Relaxed crystal structures

Li2S (P63/mmc), relaxed in r2SCAN+D4:
{"group": "P6_3/mmc", "cell": {"a": 3.896, "c": 7.047}, "sites": [["S", "2c", "1/3", "2/3", 0.25], ["Li", "4f", "1/3", "2/3", 0.5923]]}

HfS2 (P63/mmc), relaxed in r2SCAN+D4:
{"group": "P6_3/mmc", "cell": {"a": 3.529, "c": 12.622}, "sites": [["Hf", "2c", "1/3", "2/3", 0.25], ["S", "4f", "1/3", "2/3", 0.6269]]}

Li2Te (P63/mmc), relaxed in r2SCAN+D4:
{"group": "P6_3/mmc", "cell": {"a": 4.445, "c": 8.021}, "sites": [["Te", "2c", "1/3", "2/3", 0.25], ["Li", "4f", "1/3", "2/3", 0.5935]]}

CdS2 (P63/mmc), relaxed in r2SCAN+D4:
{"group": "P6_3/mmc", "cell": {"a": 4.147, "c": 9.958}, "sites": [["Cd", "2c", "1/3", "2/3", 0.25], ["S", "4f", "1/3", "2/3", 0.6351]]}

ThS2 (P63/mmc), relaxed in r2SCAN+D4:
{"group": "P6_3/mmc", "cell": {"a": 3.996, "c": 12.393}, "sites": [["Th", "2c", "1/3", "2/3", 0.25], ["S", "4f", "1/3", "2/3", 0.6193]]}
